Relaxed structures: In0.25Ga0.75As0.1875Sb0.8125/AlAs0.5Sb0.5 on In0.625Al0.375As(001)

Each layer is strained to the substrate's lattice, and an alloy is one quasirandom cell.

Bulk In0.25Ga0.75As0.1875Sb0.8125, strained in its (001) plane (3 As, 12 Ga, 4 In and 13 Sb atoms), relaxed in r2SCAN+rVV10:
32
Lattice="8.3835 0 0 0 8.3835 0 0 0 12.6266" pbc="T T T"
Ga 4.182 4.332 0.648
Ga 8.379 4.262 0.726
Ga 4.122 8.249 0.76
In 0.086 8.346 0.861
Sb 2.108 4.284 2.25
Sb 6.267 4.311 2.274
As 2.222 8.267 2.345
Sb 6.181 8.288 2.369
In 2.131 2.018 3.862
Ga 2.123 6.344 3.872
In 6.267 2.118 3.985
Ga 6.283 6.289 3.986
Sb 0.031 6.321 5.491
Sb 4.178 6.299 5.512
Sb 0.047 2.065 5.709
Sb 4.153 2.063 5.726
Ga 4.198 4.242 7.102
Ga 8.375 4.267 7.13
Ga 0.081 8.302 7.234
Ga 4.119 8.308 7.212
Sb 2.122 4.309 8.629
As 2.118 8.241 8.65
Sb 6.252 4.23 8.72
Sb 6.272 8.349 8.736
In 2.111 2.007 10.138
Ga 2.2 6.354 10.238
Ga 6.254 2.094 10.265
Ga 6.163 6.298 10.35
Sb 0.023 6.262 11.704
Sb 8.328 2.156 11.833
As 4.148 6.327 11.796
Sb 4.225 2.067 11.914

A superlattice of the two layers (24 Al, 18 As, 17 Ga, 7 In and 30 Sb atoms), relaxed in r2SCAN:
96
Lattice="8.3835 0 0 0 8.3835 0 0 0 36.6224" pbc="T T T"
Ga 8.375 4.214 0.606
Ga 4.192 4.114 0.696
In 0.06 8.367 0.724
Ga 4.124 0.045 0.804
Sb 2.067 4.248 2.211
Sb 6.31 4.24 2.245
As 2.164 8.312 2.295
Sb 6.218 8.349 2.346
Ga 2.116 6.352 3.796
In 2.072 2.02 3.864
Ga 6.282 6.284 3.894
In 6.326 2.12 4.031
Sb 0.023 6.319 5.436
Sb 4.179 6.305 5.445
Sb 4.143 2.068 5.684
Sb 0.062 2.065 5.772
Ga 4.198 4.254 7.063
Ga 8.377 4.295 7.127
Ga 0.08 8.273 7.227
Ga 4.119 8.308 7.172
Sb 2.132 4.323 8.612
As 2.125 8.232 8.628
Sb 6.246 4.238 8.704
Sb 6.265 8.34 8.72
In 2.11 2.007 10.113
Ga 2.204 6.357 10.23
Ga 6.255 2.093 10.251
Ga 6.164 6.298 10.347
Sb 0.03 6.273 11.704
Sb 8.334 2.154 11.827
As 4.145 6.33 11.782
Sb 4.22 2.066 11.903
Ga 4.175 4.342 13.26
Ga 0.004 4.266 13.35
Ga 4.12 8.241 13.379
In 0.098 8.351 13.506
Sb 2.119 4.298 14.885
Sb 6.258 4.337 14.877
As 2.24 8.261 14.993
Sb 6.171 8.268 14.987
In 2.178 2.028 16.49
In 6.219 2.13 16.545
Ga 2.134 6.344 16.542
Ga 6.277 6.286 16.633
Sb 0.025 6.319 18.146
Sb 0.014 2.066 18.216
Sb 4.19 6.295 18.203
Sb 4.185 2.089 18.385
Al 8.318 4.197 19.731
Al 4.281 4.238 19.846
Al -0.001 8.38 19.826
Al 4.198 8.338 19.895
As 2.072 0 21.236
As 6.335 4.195 21.224
As 6.316 8.374 21.225
Sb 2.07 4.202 21.293
Al 6.309 2.083 22.609
Al 6.382 6.291 22.584
Al 2.088 1.974 22.732
Al 1.988 6.421 22.716
As 4.237 2.044 24.033
As 8.35 2.058 24.048
Sb 4.226 6.315 24.124
As 8.334 6.33 24.093
Al 8.372 4.181 25.377
Al 8.279 0.017 25.488
Al 4.198 4.04 25.489
Al 4.316 0.13 25.601
Sb 2.067 0.043 27.023
As 6.338 0.056 27.012
Sb 2.055 4.14 27.023
Sb 6.324 4.157 27.034
Al 6.298 6.424 28.43
Al 6.403 1.978 28.555
Al 2.095 6.285 28.557
Al 1.958 2.087 28.683
Sb 4.225 2.049 30.069
As 8.325 2.047 30.102
Sb 4.242 6.339 30.085
Sb 8.34 6.316 30.1
Al 8.247 4.064 31.52
Al 8.369 0.109 31.639
Al 4.348 4.182 31.589
Al 4.192 0.016 31.744
Sb 2.09 4.15 32.959
As 6.318 0.041 33.069
As 2.054 0.056 33.055
As 6.312 4.139 33.071
Al 6.382 6.29 34.358
Al 1.979 6.364 34.388
Al 2.107 2.038 34.549
Al 6.273 2.078 34.517
As 8.381 2.16 35.849
As 8.37 6.23 35.793
Sb 4.183 6.308 35.85
As 4.186 2.05 35.943
